Relaxed surfaces of GeSb4Se4 (P-3m1)

Miller indices refer to the conventional cell with roughly a = 4.1 Å, c = 18.4 Å. A slab's termination, or an adsorbate's site, needn't be the most stable one. Unless it was free, the lattice is the bulk crystal's, which may come from another functional.

A (0001) slab (2 Ge, 8 Sb and 8 Se atoms), relaxed in RPBE:
18
Lattice="4.0815 0 0 0 7.0694 0 0 0 31.4519" pbc="T T F"
Ge 0 6.61 4.543
Se 2.041 0.735 5.766
Se 0 4.459 5.808
Sb 2.041 5.504 7.595
Sb 0 1.932 7.969
Se 0 6.728 9.29
Se 2.041 3.153 9.36
Sb 2.041 1.179 14.894
Sb 0 4.712 14.895
Sb 0 2.356 16.558
Sb 2.041 5.892 16.557
Se 0 0.382 22.092
Se 2.041 3.876 22.161
Sb 2.041 1.603 23.483
Sb 0 5.1 23.857
Se 2.041 6.145 25.644
Se 0 2.8 25.686
Ge 2.041 3.994 26.909

A (0001) slab with C added as an adsorbate (1 C, 4 Ge, 16 Sb and 16 Se atoms), relaxed in RPBE with the first 30 atoms held:
37
Lattice="4.0815 7.0694 0 -4.0815 7.0694 0 0 0 31.4519" pbc="T T F"
Ge 0 6.61 3.293
Ge 0 13.679 3.293
Se -2.041 7.804 4.516
Se 2.041 7.804 4.516
Se 0 4.459 4.558
Se 0 11.528 4.558
Sb -2.041 5.504 6.345
Sb 2.041 5.504 6.345
Sb 0 1.932 6.719
Sb 0 9.001 6.719
Se 0 6.728 8.04
Se 0 13.797 8.04
Se -2.041 10.223 8.11
Se 2.041 10.223 8.11
Sb 0 4.712 13.645
Sb -2.041 8.248 13.644
Sb 2.041 8.248 13.644
Sb 0 11.782 13.645
Sb 0 2.356 15.308
Sb -2.041 5.892 15.307
Sb 2.041 5.892 15.307
Sb 0 9.426 15.308
Se 0 0.382 20.842
Se 0 7.451 20.842
Se -2.041 3.876 20.911
Se 2.041 3.876 20.911
Sb -2.041 8.672 22.233
Sb 2.041 8.672 22.233
Sb 0 5.1 22.607
Sb 0 12.17 22.607
Se -0.04 9.829 24.34
Se 2.011 6.153 24.373
C 0.899 4.5 24.617
Se -0.002 1.489 25.042
Se -0.835 5.126 25.442
Ge 1.772 3.145 25.842
Ge 2.203 9.906 26.024

A (0001) slab (4 Ge, 16 Sb and 16 Se atoms), relaxed in RPBE with the first 30 atoms held:
36
Lattice="4.0815 7.0694 0 -4.0815 7.0694 0 0 0 31.4519" pbc="T T F"
Ge 0 6.61 3.293
Ge 0 13.679 3.293
Se -2.041 7.804 4.516
Se 2.041 7.804 4.516
Se 0 4.459 4.558
Se 0 11.528 4.558
Sb -2.041 5.504 6.345
Sb 2.041 5.504 6.345
Sb 0 1.932 6.719
Sb 0 9.001 6.719
Se 0 6.728 8.04
Se 0 13.797 8.04
Se -2.041 10.223 8.11
Se 2.041 10.223 8.11
Sb 0 4.712 13.645
Sb -2.041 8.248 13.644
Sb 2.041 8.248 13.644
Sb 0 11.782 13.645
Sb 0 2.356 15.308
Sb -2.041 5.892 15.307
Sb 2.041 5.892 15.307
Sb 0 9.426 15.308
Se 0 0.382 20.842
Se 0 7.451 20.842
Se -2.041 3.876 20.911
Se 2.041 3.876 20.911
Sb -2.041 8.672 22.233
Sb 2.041 8.672 22.233
Sb 0 5.1 22.607
Sb 0 12.17 22.607
Se 0 2.789 24.433
Se -2.041 6.144 24.405
Se 2.041 6.143 24.405
Se 0 9.858 24.433
Ge -2.041 3.986 25.64
Ge 2.041 3.985 25.64

A (0001) slab with N added as an adsorbate (4 Ge, 1 N, 16 Sb and 16 Se atoms), relaxed in RPBE with the first 30 atoms held:
37
Lattice="4.0815 7.0694 0 -4.0815 7.0694 0 0 0 31.4519" pbc="T T F"
Ge 0 6.61 3.293
Ge 0 13.679 3.293
Se -2.041 7.804 4.516
Se 2.041 7.804 4.516
Se 0 4.459 4.558
Se 0 11.528 4.558
Sb -2.041 5.504 6.345
Sb 2.041 5.504 6.345
Sb 0 1.932 6.719
Sb 0 9.001 6.719
Se 0 6.728 8.04
Se 0 13.797 8.04
Se -2.041 10.223 8.11
Se 2.041 10.223 8.11
Sb 0 4.712 13.645
Sb -2.041 8.248 13.644
Sb 2.041 8.248 13.644
Sb 0 11.782 13.645
Sb 0 2.356 15.308
Sb -2.041 5.892 15.307
Sb 2.041 5.892 15.307
Sb 0 9.426 15.308
Se 0 0.382 20.842
Se 0 7.451 20.842
Se -2.041 3.876 20.911
Se 2.041 3.876 20.911
Sb -2.041 8.672 22.233
Sb 2.041 8.672 22.233
Sb 0 5.1 22.607
Sb 0 12.17 22.607
N -0.002 10.106 23.342
Se -2.112 6.033 24.447
Se 2.114 6.033 24.444
Se 0.005 2.824 24.566
Se -0.002 9.879 25.16
Ge -1.852 4.096 25.961
Ge 1.858 4.102 25.963

A (0001) slab with N added as an adsorbate (4 Ge, 1 N, 16 Sb and 16 Se atoms, net moment 0.9 μB), relaxed in RPBE with the first 30 atoms held:
37
Lattice="4.0815 7.0694 0 -4.0815 7.0694 0 0 0 31.4519" pbc="T T F"
Ge 0 6.61 3.293
Ge 0 13.679 3.293
Se -2.041 7.804 4.516
Se 2.041 7.804 4.516
Se 0 4.459 4.558
Se 0 11.528 4.558
Sb -2.041 5.504 6.345
Sb 2.041 5.504 6.345
Sb 0 1.932 6.719
Sb 0 9.001 6.719
Se 0 6.728 8.04
Se 0 13.797 8.04
Se -2.041 10.223 8.11
Se 2.041 10.223 8.11
Sb 0 4.712 13.645
Sb -2.041 8.248 13.644
Sb 2.041 8.248 13.644
Sb 0 11.782 13.645
Sb 0 2.356 15.308
Sb -2.041 5.892 15.307
Sb 2.041 5.892 15.307
Sb 0 9.426 15.308
Se 0 0.382 20.842
Se 0 7.451 20.842
Se -2.041 3.876 20.911
Se 2.041 3.876 20.911
Sb -2.041 8.672 22.233
Sb 2.041 8.672 22.233
Sb 0 5.1 22.607
Sb 0 12.17 22.607
N -2.037 5.84 23.494
Se -0.038 2.862 24.492
Se 2.039 6.178 24.457
Se 0.037 9.933 24.492
Se -2.036 6.005 25.324
Ge 2.04 4.038 25.709
Ge -2.04 3.564 26.035

A (0001) slab with N added as an adsorbate (4 Ge, 1 N, 16 Sb and 16 Se atoms, net moment 0.9 μB), relaxed in RPBE with the first 30 atoms held:
37
Lattice="4.0815 7.0694 0 -4.0815 7.0694 0 0 0 31.4519" pbc="T T F"
Ge 0 6.61 3.293
Ge 0 13.679 3.293
Se -2.041 7.804 4.516
Se 2.041 7.804 4.516
Se 0 4.459 4.558
Se 0 11.528 4.558
Sb -2.041 5.504 6.345
Sb 2.041 5.504 6.345
Sb 0 1.932 6.719
Sb 0 9.001 6.719
Se 0 6.728 8.04
Se 0 13.797 8.04
Se -2.041 10.223 8.11
Se 2.041 10.223 8.11
Sb 0 4.712 13.645
Sb -2.041 8.248 13.644
Sb 2.041 8.248 13.644
Sb 0 11.782 13.645
Sb 0 2.356 15.308
Sb -2.041 5.892 15.307
Sb 2.041 5.892 15.307
Sb 0 9.426 15.308
Se 0 0.382 20.842
Se 0 7.451 20.842
Se -2.041 3.876 20.911
Se 2.041 3.876 20.911
Sb -2.041 8.672 22.233
Sb 2.041 8.672 22.233
Sb 0 5.1 22.607
Sb 0 12.17 22.607
Se -0.035 2.81 24.353
Se -2.041 6.135 24.378
Se 0.035 9.879 24.353
Se 2.04 6.237 24.52
Ge -2.041 3.954 25.618
N 2.043 5.159 25.929
Ge -2.04 10.409 26.136

A (0001) slab with N added as an adsorbate (4 Ge, 1 N, 16 Sb and 16 Se atoms, net moment 0.2 μB), relaxed in RPBE with the first 30 atoms held:
37
Lattice="4.0815 7.0694 0 -4.0815 7.0694 0 0 0 31.4519" pbc="T T F"
Ge 0 6.61 3.293
Ge 0 13.679 3.293
Se -2.041 7.804 4.516
Se 2.041 7.804 4.516
Se 0 4.459 4.558
Se 0 11.528 4.558
Sb -2.041 5.504 6.345
Sb 2.041 5.504 6.345
Sb 0 1.932 6.719
Sb 0 9.001 6.719
Se 0 6.728 8.04
Se 0 13.797 8.04
Se -2.041 10.223 8.11
Se 2.041 10.223 8.11
Sb 0 4.712 13.645
Sb -2.041 8.248 13.644
Sb 2.041 8.248 13.644
Sb 0 11.782 13.645
Sb 0 2.356 15.308
Sb -2.041 5.892 15.307
Sb 2.041 5.892 15.307
Sb 0 9.426 15.308
Se 0 0.382 20.842
Se 0 7.451 20.842
Se -2.041 3.876 20.911
Se 2.041 3.876 20.911
Sb -2.041 8.672 22.233
Sb 2.041 8.672 22.233
Sb 0 5.1 22.607
Sb 0 12.17 22.607
Se 2.017 6.309 24.234
Se -1.881 6.148 24.381
Se -0.256 9.967 24.374
Se -0.019 2.704 24.464
N 0.625 3.827 25.828
Ge 2.476 4.438 25.98
Ge -1.314 4.221 26.062

A (0001) slab with N added as an adsorbate (4 Ge, 1 N, 16 Sb and 16 Se atoms), relaxed in RPBE with the first 30 atoms held:
37
Lattice="4.0815 7.0694 0 -4.0815 7.0694 0 0 0 31.4519" pbc="T T F"
Ge 0 6.61 3.293
Ge 0 13.679 3.293
Se -2.041 7.804 4.516
Se 2.041 7.804 4.516
Se 0 4.459 4.558
Se 0 11.528 4.558
Sb -2.041 5.504 6.345
Sb 2.041 5.504 6.345
Sb 0 1.932 6.719
Sb 0 9.001 6.719
Se 0 6.728 8.04
Se 0 13.797 8.04
Se -2.041 10.223 8.11
Se 2.041 10.223 8.11
Sb 0 4.712 13.645
Sb -2.041 8.248 13.644
Sb 2.041 8.248 13.644
Sb 0 11.782 13.645
Sb 0 2.356 15.308
Sb -2.041 5.892 15.307
Sb 2.041 5.892 15.307
Sb 0 9.426 15.308
Se 0 0.382 20.842
Se 0 7.451 20.842
Se -2.041 3.876 20.911
Se 2.041 3.876 20.911
Sb -2.041 8.672 22.233
Sb 2.041 8.672 22.233
Sb 0 5.1 22.607
Sb 0 12.17 22.607
Se -0.013 9.763 24.021
Se -0.027 2.729 24.297
Se 2.021 6.242 24.282
Se -1.668 6.129 24.899
Ge -1.891 3.761 25.894
Ge 1.227 4.548 25.98
N -0.576 5.234 26.201

A (0001) slab with O added as an adsorbate (4 Ge, 1 O, 16 Sb and 16 Se atoms, net moment 0.5 μB), relaxed in RPBE with the first 30 atoms held:
37
Lattice="4.0815 7.0694 0 -4.0815 7.0694 0 0 0 31.4519" pbc="T T F"
Ge 0 6.61 3.293
Ge 0 13.679 3.293
Se -2.041 7.804 4.516
Se 2.041 7.804 4.516
Se 0 4.459 4.558
Se 0 11.528 4.558
Sb -2.041 5.504 6.345
Sb 2.041 5.504 6.345
Sb 0 1.932 6.719
Sb 0 9.001 6.719
Se 0 6.728 8.04
Se 0 13.797 8.04
Se -2.041 10.223 8.11
Se 2.041 10.223 8.11
Sb 0 4.712 13.645
Sb -2.041 8.248 13.644
Sb 2.041 8.248 13.644
Sb 0 11.782 13.645
Sb 0 2.356 15.308
Sb -2.041 5.892 15.307
Sb 2.041 5.892 15.307
Sb 0 9.426 15.308
Se 0 0.382 20.842
Se 0 7.451 20.842
Se -2.041 3.876 20.911
Se 2.041 3.876 20.911
Sb -2.041 8.672 22.233
Sb 2.041 8.672 22.233
Sb 0 5.1 22.607
Sb 0 12.17 22.607
Se 0.013 9.83 23.969
Se -2.114 6.201 24.246
Se 2.117 6.2 24.243
Se -0.003 2.757 24.345
Ge -1.553 4.234 26
Ge 1.552 4.227 26.001
O 0.002 4.955 26.687

A (0001) slab with O added as an adsorbate (4 Ge, 1 O, 16 Sb and 16 Se atoms), relaxed in RPBE with the first 30 atoms held:
37
Lattice="4.0815 7.0694 0 -4.0815 7.0694 0 0 0 31.4519" pbc="T T F"
Ge 0 6.61 3.293
Ge 0 13.679 3.293
Se -2.041 7.804 4.516
Se 2.041 7.804 4.516
Se 0 4.459 4.558
Se 0 11.528 4.558
Sb -2.041 5.504 6.345
Sb 2.041 5.504 6.345
Sb 0 1.932 6.719
Sb 0 9.001 6.719
Se 0 6.728 8.04
Se 0 13.797 8.04
Se -2.041 10.223 8.11
Se 2.041 10.223 8.11
Sb 0 4.712 13.645
Sb -2.041 8.248 13.644
Sb 2.041 8.248 13.644
Sb 0 11.782 13.645
Sb 0 2.356 15.308
Sb -2.041 5.892 15.307
Sb 2.041 5.892 15.307
Sb 0 9.426 15.308
Se 0 0.382 20.842
Se 0 7.451 20.842
Se -2.041 3.876 20.911
Se 2.041 3.876 20.911
Sb -2.041 8.672 22.233
Sb 2.041 8.672 22.233
Sb 0 5.1 22.607
Sb 0 12.17 22.607
Se -0.002 2.828 24.415
Se -2.041 6.144 24.408
Se 2.041 6.287 24.434
Se 0.003 9.897 24.415
Ge -2.041 3.999 25.66
O 2.042 5.204 25.928
Ge -2.04 10.437 26.058

A (0001) slab with O added as an adsorbate (4 Ge, 1 O, 16 Sb and 16 Se atoms), relaxed in RPBE with the first 30 atoms held:
37
Lattice="4.0815 7.0694 0 -4.0815 7.0694 0 0 0 31.4519" pbc="T T F"
Ge 0 6.61 3.293
Ge 0 13.679 3.293
Se -2.041 7.804 4.516
Se 2.041 7.804 4.516
Se 0 4.459 4.558
Se 0 11.528 4.558
Sb -2.041 5.504 6.345
Sb 2.041 5.504 6.345
Sb 0 1.932 6.719
Sb 0 9.001 6.719
Se 0 6.728 8.04
Se 0 13.797 8.04
Se -2.041 10.223 8.11
Se 2.041 10.223 8.11
Sb 0 4.712 13.645
Sb -2.041 8.248 13.644
Sb 2.041 8.248 13.644
Sb 0 11.782 13.645
Sb 0 2.356 15.308
Sb -2.041 5.892 15.307
Sb 2.041 5.892 15.307
Sb 0 9.426 15.308
Se 0 0.382 20.842
Se 0 7.451 20.842
Se -2.041 3.876 20.911
Se 2.041 3.876 20.911
Sb -2.041 8.672 22.233
Sb 2.041 8.672 22.233
Sb 0 5.1 22.607
Sb 0 12.17 22.607
O 0.004 3.038 23.513
Se -1.997 6.059 24.475
Se 1.999 6.062 24.471
Se 0.001 9.913 24.576
Se 0.005 2.825 25.328
Ge -2.253 4.138 26.004
Ge 2.26 4.145 26.003

A (0001) slab with H added as an adsorbate (4 Ge, 1 H, 16 Sb and 16 Se atoms), relaxed in RPBE with the first 30 atoms held:
37
Lattice="4.0815 7.0694 0 -4.0815 7.0694 0 0 0 31.4519" pbc="T T F"
Ge 0 6.61 3.293
Ge 0 13.679 3.293
Se -2.041 7.804 4.516
Se 2.041 7.804 4.516
Se 0 4.459 4.558
Se 0 11.528 4.558
Sb -2.041 5.504 6.345
Sb 2.041 5.504 6.345
Sb 0 1.932 6.719
Sb 0 9.001 6.719
Se 0 6.728 8.04
Se 0 13.797 8.04
Se -2.041 10.223 8.11
Se 2.041 10.223 8.11
Sb 0 4.712 13.645
Sb -2.041 8.248 13.644
Sb 2.041 8.248 13.644
Sb 0 11.782 13.645
Sb 0 2.356 15.308
Sb -2.041 5.892 15.307
Sb 2.041 5.892 15.307
Sb 0 9.426 15.308
Se 0 0.382 20.842
Se 0 7.451 20.842
Se -2.041 3.876 20.911
Se 2.041 3.876 20.911
Sb -2.041 8.672 22.233
Sb 2.041 8.672 22.233
Sb 0 5.1 22.607
Sb 0 12.17 22.607
Se 0.177 2.721 24.21
Se 2.021 6.144 24.371
Se -2.058 6.22 24.363
Se 0.013 9.878 24.436
Ge 2.034 3.919 25.575
H -1.442 3.599 25.935
Ge 1.283 11.538 25.963

A (0001) slab with H added as an adsorbate (4 Ge, 1 H, 16 Sb and 16 Se atoms), relaxed in RPBE with the first 30 atoms held:
37
Lattice="4.0815 7.0694 0 -4.0815 7.0694 0 0 0 31.4519" pbc="T T F"
Ge 0 6.61 3.293
Ge 0 13.679 3.293
Se -2.041 7.804 4.516
Se 2.041 7.804 4.516
Se 0 4.459 4.558
Se 0 11.528 4.558
Sb -2.041 5.504 6.345
Sb 2.041 5.504 6.345
Sb 0 1.932 6.719
Sb 0 9.001 6.719
Se 0 6.728 8.04
Se 0 13.797 8.04
Se -2.041 10.223 8.11
Se 2.041 10.223 8.11
Sb 0 4.712 13.645
Sb -2.041 8.248 13.644
Sb 2.041 8.248 13.644
Sb 0 11.782 13.645
Sb 0 2.356 15.308
Sb -2.041 5.892 15.307
Sb 2.041 5.892 15.307
Sb 0 9.426 15.308
Se 0 0.382 20.842
Se 0 7.451 20.842
Se -2.041 3.876 20.911
Se 2.041 3.876 20.911
Sb -2.041 8.672 22.233
Sb 2.041 8.672 22.233
Sb 0 5.1 22.607
Sb 0 12.17 22.607
H -2.039 10.108 24.121
Se -2.041 6.281 24.306
Se 2.038 6.135 24.391
Se 0.312 9.913 24.544
Se -0.315 2.846 24.553
Ge 2.038 3.91 25.59
Ge -2.047 4.249 25.801

A (0001) slab (2 Ge, 8 Sb and 8 Se atoms), relaxed in RPBE:
18
Lattice="4.0739 0 0 0 7.0562 0 0 0 31.3027" pbc="T T F"
Ge 0 6.936 4.459
Se 2.037 1.077 5.683
Se 0 4.784 5.723
Sb 2.037 5.831 7.512
Sb 0 2.267 7.89
Se 0 7.05 9.212
Se 2.037 3.489 9.284
Sb 2.037 1.176 14.818
Sb 0 4.704 14.819
Sb 0 2.352 16.485
Sb 2.037 5.881 16.484
Se 0 0.039 22.018
Se 2.037 3.534 22.09
Sb 2.037 1.261 23.413
Sb 0 4.753 23.791
Se 0 2.452 25.62
Se 2.037 5.801 25.579
Ge 2.037 3.648 26.844

A (0001) slab with O added as an adsorbate (4 Ge, 1 O, 16 Sb and 16 Se atoms), relaxed in RPBE with the first 30 atoms held:
37
Lattice="4.0739 7.0562 0 -4.0739 7.0562 0 0 0 31.3027" pbc="T T F"
Ge 0 6.936 3.209
Ge 0 13.993 3.209
Se -2.037 8.133 4.433
Se 2.037 8.133 4.433
Se 0 4.784 4.473
Se 0 11.84 4.473
Sb -2.037 5.831 6.262
Sb 2.037 5.831 6.262
Sb 0 2.267 6.64
Sb 0 9.323 6.64
Se 0 7.05 7.962
Se -2.037 10.545 8.034
Se 2.037 10.545 8.034
Se 0 14.106 7.962
Sb 0 4.704 13.569
Sb -2.037 8.233 13.568
Sb 2.037 8.233 13.568
Sb 0 11.76 13.569
Sb 0 2.352 15.235
Sb -2.037 5.881 15.234
Sb 2.037 5.881 15.234
Sb 0 9.408 15.235
Se 0 0.039 20.768
Se -2.037 3.534 20.84
Se 2.037 3.534 20.84
Se 0 7.095 20.768
Sb -2.037 8.318 22.163
Sb 2.037 8.318 22.163
Sb 0 4.753 22.541
Sb 0 11.81 22.541
Se -2.036 5.804 24.339
Se 0.003 2.455 24.369
Se 2.037 5.831 24.353
Se -0.002 9.511 24.368
Ge 2.038 3.632 25.444
Ge -2.037 3.669 25.64
O -2.035 10.561 27.107

A (0001) slab with O added as an adsorbate (4 Ge, 1 O, 16 Sb and 16 Se atoms, net moment 0.4 μB), relaxed in RPBE with the first 30 atoms held:
37
Lattice="4.0739 7.0562 0 -4.0739 7.0562 0 0 0 31.3027" pbc="T T F"
Ge 0 6.936 3.209
Ge 0 13.993 3.209
Se -2.037 8.133 4.433
Se 2.037 8.133 4.433
Se 0 4.784 4.473
Se 0 11.84 4.473
Sb -2.037 5.831 6.262
Sb 2.037 5.831 6.262
Sb 0 2.267 6.64
Sb 0 9.323 6.64
Se 0 7.05 7.962
Se -2.037 10.545 8.034
Se 2.037 10.545 8.034
Se 0 14.106 7.962
Sb 0 4.704 13.569
Sb -2.037 8.233 13.568
Sb 2.037 8.233 13.568
Sb 0 11.76 13.569
Sb 0 2.352 15.235
Sb -2.037 5.881 15.234
Sb 2.037 5.881 15.234
Sb 0 9.408 15.235
Se 0 0.039 20.768
Se -2.037 3.534 20.84
Se 2.037 3.534 20.84
Se 0 7.095 20.768
Sb -2.037 8.318 22.163
Sb 2.037 8.318 22.163
Sb 0 4.753 22.541
Sb 0 11.81 22.541
Se 0.016 9.47 23.903
Se -2.108 5.857 24.182
Se 2.111 5.856 24.177
Se -0.004 2.411 24.279
Ge -1.555 3.886 25.932
Ge 1.548 3.88 25.937
O -0.001 4.605 26.628

A (0001) slab with O added as an adsorbate (4 Ge, 1 O, 16 Sb and 16 Se atoms), relaxed in RPBE with the first 30 atoms held:
37
Lattice="4.0739 7.0562 0 -4.0739 7.0562 0 0 0 31.3027" pbc="T T F"
Ge 0 6.936 3.209
Ge 0 13.993 3.209
Se -2.037 8.133 4.433
Se 2.037 8.133 4.433
Se 0 4.784 4.473
Se 0 11.84 4.473
Sb -2.037 5.831 6.262
Sb 2.037 5.831 6.262
Sb 0 2.267 6.64
Sb 0 9.323 6.64
Se 0 7.05 7.962
Se -2.037 10.545 8.034
Se 2.037 10.545 8.034
Se 0 14.106 7.962
Sb 0 4.704 13.569
Sb -2.037 8.233 13.568
Sb 2.037 8.233 13.568
Sb 0 11.76 13.569
Sb 0 2.352 15.235
Sb -2.037 5.881 15.234
Sb 2.037 5.881 15.234
Sb 0 9.408 15.235
Se 0 0.039 20.768
Se -2.037 3.534 20.84
Se 2.037 3.534 20.84
Se 0 7.095 20.768
Sb -2.037 8.318 22.163
Sb 2.037 8.318 22.163
Sb 0 4.753 22.541
Sb 0 11.81 22.541
Se -0.002 2.481 24.349
Se -2.037 5.799 24.344
Se 0.003 9.536 24.348
Se 2.037 5.942 24.371
Ge -2.037 3.653 25.595
O 2.039 4.857 25.864
Ge -2.036 10.078 25.994

A (0001) slab with O added as an adsorbate (4 Ge, 1 O, 16 Sb and 16 Se atoms), relaxed in RPBE with the first 30 atoms held:
37
Lattice="4.0739 7.0562 0 -4.0739 7.0562 0 0 0 31.3027" pbc="T T F"
Ge 0 6.936 3.209
Ge 0 13.993 3.209
Se -2.037 8.133 4.433
Se 2.037 8.133 4.433
Se 0 4.784 4.473
Se 0 11.84 4.473
Sb -2.037 5.831 6.262
Sb 2.037 5.831 6.262
Sb 0 2.267 6.64
Sb 0 9.323 6.64
Se 0 7.05 7.962
Se -2.037 10.545 8.034
Se 2.037 10.545 8.034
Se 0 14.106 7.962
Sb 0 4.704 13.569
Sb -2.037 8.233 13.568
Sb 2.037 8.233 13.568
Sb 0 11.76 13.569
Sb 0 2.352 15.235
Sb -2.037 5.881 15.234
Sb 2.037 5.881 15.234
Sb 0 9.408 15.235
Se 0 0.039 20.768
Se -2.037 3.534 20.84
Se 2.037 3.534 20.84
Se 0 7.095 20.768
Sb -2.037 8.318 22.163
Sb 2.037 8.318 22.163
Sb 0 4.753 22.541
Sb 0 11.81 22.541
O 0 2.692 23.45
Se -1.999 5.723 24.406
Se 2.001 5.718 24.404
Se 0.007 9.554 24.51
Se -0.001 2.482 25.265
Ge -1.818 10.855 25.942
Ge 1.822 10.855 25.942

A (0001) slab (4 Ge, 16 Sb and 16 Se atoms), relaxed in RPBE with the first 30 atoms held:
36
Lattice="4.0739 7.0562 0 -4.0739 7.0562 0 0 0 31.3027" pbc="T T F"
Ge 0 6.936 3.209
Ge 0 13.993 3.209
Se -2.037 8.133 4.433
Se 2.037 8.133 4.433
Se 0 4.784 4.473
Se 0 11.84 4.473
Sb -2.037 5.831 6.262
Sb 2.037 5.831 6.262
Sb 0 2.267 6.64
Sb 0 9.323 6.64
Se 0 7.05 7.962
Se -2.037 10.545 8.034
Se 2.037 10.545 8.034
Se 0 14.106 7.962
Sb 0 4.704 13.569
Sb -2.037 8.233 13.568
Sb 2.037 8.233 13.568
Sb 0 11.76 13.569
Sb 0 2.352 15.235
Sb -2.037 5.881 15.234
Sb 2.037 5.881 15.234
Sb 0 9.408 15.235
Se 0 0.039 20.768
Se -2.037 3.534 20.84
Se 2.037 3.534 20.84
Se 0 7.095 20.768
Sb -2.037 8.318 22.163
Sb 2.037 8.318 22.163
Sb 0 4.753 22.541
Sb 0 11.81 22.541
Se -2.037 5.798 24.342
Se 2.037 5.798 24.343
Se -0.001 2.441 24.367
Se 0.001 9.497 24.363
Ge -2.036 3.636 25.575
Ge 2.037 3.635 25.575

A (0001) slab with N added as an adsorbate (4 Ge, 1 N, 16 Sb and 16 Se atoms), relaxed in RPBE with the first 30 atoms held:
37
Lattice="4.0739 7.0562 0 -4.0739 7.0562 0 0 0 31.3027" pbc="T T F"
Ge 0 6.936 3.209
Ge 0 13.993 3.209
Se -2.037 8.133 4.433
Se 2.037 8.133 4.433
Se 0 4.784 4.473
Se 0 11.84 4.473
Sb -2.037 5.831 6.262
Sb 2.037 5.831 6.262
Sb 0 2.267 6.64
Sb 0 9.323 6.64
Se 0 7.05 7.962
Se -2.037 10.545 8.034
Se 2.037 10.545 8.034
Se 0 14.106 7.962
Sb 0 4.704 13.569
Sb -2.037 8.233 13.568
Sb 2.037 8.233 13.568
Sb 0 11.76 13.569
Sb 0 2.352 15.235
Sb -2.037 5.881 15.234
Sb 2.037 5.881 15.234
Sb 0 9.408 15.235
Se 0 0.039 20.768
Se -2.037 3.534 20.84
Se 2.037 3.534 20.84
Se 0 7.095 20.768
Sb -2.037 8.318 22.163
Sb 2.037 8.318 22.163
Sb 0 4.753 22.541
Sb 0 11.81 22.541
N -0.001 2.69 23.275
Se -1.965 5.688 24.381
Se 1.967 5.688 24.384
Se 0.005 9.532 24.5
Se -0.002 2.462 25.094
Ge -1.847 10.805 25.896
Ge 1.853 10.812 25.899

A (0001) slab with N added as an adsorbate (4 Ge, 1 N, 16 Sb and 16 Se atoms, net moment 0.9 μB), relaxed in RPBE with the first 30 atoms held:
37
Lattice="4.0739 7.0562 0 -4.0739 7.0562 0 0 0 31.3027" pbc="T T F"
Ge 0 6.936 3.209
Ge 0 13.993 3.209
Se -2.037 8.133 4.433
Se 2.037 8.133 4.433
Se 0 4.784 4.473
Se 0 11.84 4.473
Sb -2.037 5.831 6.262
Sb 2.037 5.831 6.262
Sb 0 2.267 6.64
Sb 0 9.323 6.64
Se 0 7.05 7.962
Se -2.037 10.545 8.034
Se 2.037 10.545 8.034
Se 0 14.106 7.962
Sb 0 4.704 13.569
Sb -2.037 8.233 13.568
Sb 2.037 8.233 13.568
Sb 0 11.76 13.569
Sb 0 2.352 15.235
Sb -2.037 5.881 15.234
Sb 2.037 5.881 15.234
Sb 0 9.408 15.235
Se 0 0.039 20.768
Se -2.037 3.534 20.84
Se 2.037 3.534 20.84
Se 0 7.095 20.768
Sb -2.037 8.318 22.163
Sb 2.037 8.318 22.163
Sb 0 4.753 22.541
Sb 0 11.81 22.541
N -2.035 5.491 23.43
Se -0.037 2.512 24.424
Se 2.035 5.833 24.393
Se 0.036 9.57 24.425
Se -2.033 5.654 25.261
Ge 2.036 3.691 25.644
Ge 2.038 10.269 25.97

A (0001) slab with N added as an adsorbate (4 Ge, 1 N, 16 Sb and 16 Se atoms, net moment 0.9 μB), relaxed in RPBE with the first 30 atoms held:
37
Lattice="4.0739 7.0562 0 -4.0739 7.0562 0 0 0 31.3027" pbc="T T F"
Ge 0 6.936 3.209
Ge 0 13.993 3.209
Se -2.037 8.133 4.433
Se 2.037 8.133 4.433
Se 0 4.784 4.473
Se 0 11.84 4.473
Sb -2.037 5.831 6.262
Sb 2.037 5.831 6.262
Sb 0 2.267 6.64
Sb 0 9.323 6.64
Se 0 7.05 7.962
Se -2.037 10.545 8.034
Se 2.037 10.545 8.034
Se 0 14.106 7.962
Sb 0 4.704 13.569
Sb -2.037 8.233 13.568
Sb 2.037 8.233 13.568
Sb 0 11.76 13.569
Sb 0 2.352 15.235
Sb -2.037 5.881 15.234
Sb 2.037 5.881 15.234
Sb 0 9.408 15.235
Se 0 0.039 20.768
Se -2.037 3.534 20.84
Se 2.037 3.534 20.84
Se 0 7.095 20.768
Sb -2.037 8.318 22.163
Sb 2.037 8.318 22.163
Sb 0 4.753 22.541
Sb 0 11.81 22.541
Se -0.034 2.461 24.287
Se -2.037 5.789 24.314
Se 0.035 9.517 24.286
Se 2.037 5.893 24.458
Ge -2.037 3.608 25.554
N 2.039 4.812 25.865
Ge -2.036 10.05 26.073

A (0001) slab with N added as an adsorbate (4 Ge, 1 N, 16 Sb and 16 Se atoms, net moment 0.2 μB), relaxed in RPBE with the first 30 atoms held:
37
Lattice="4.0739 7.0562 0 -4.0739 7.0562 0 0 0 31.3027" pbc="T T F"
Ge 0 6.936 3.209
Ge 0 13.993 3.209
Se -2.037 8.133 4.433
Se 2.037 8.133 4.433
Se 0 4.784 4.473
Se 0 11.84 4.473
Sb -2.037 5.831 6.262
Sb 2.037 5.831 6.262
Sb 0 2.267 6.64
Sb 0 9.323 6.64
Se 0 7.05 7.962
Se -2.037 10.545 8.034
Se 2.037 10.545 8.034
Se 0 14.106 7.962
Sb 0 4.704 13.569
Sb -2.037 8.233 13.568
Sb 2.037 8.233 13.568
Sb 0 11.76 13.569
Sb 0 2.352 15.235
Sb -2.037 5.881 15.234
Sb 2.037 5.881 15.234
Sb 0 9.408 15.235
Se 0 0.039 20.768
Se -2.037 3.534 20.84
Se 2.037 3.534 20.84
Se 0 7.095 20.768
Sb -2.037 8.318 22.163
Sb 2.037 8.318 22.163
Sb 0 4.753 22.541
Sb 0 11.81 22.541
Se 2.018 5.971 24.171
Se -1.884 5.804 24.315
Se -0.253 9.607 24.309
Se -0.027 2.346 24.404
N 0.623 3.487 25.755
Ge -1.598 11.148 25.913
Ge -1.315 3.876 25.997
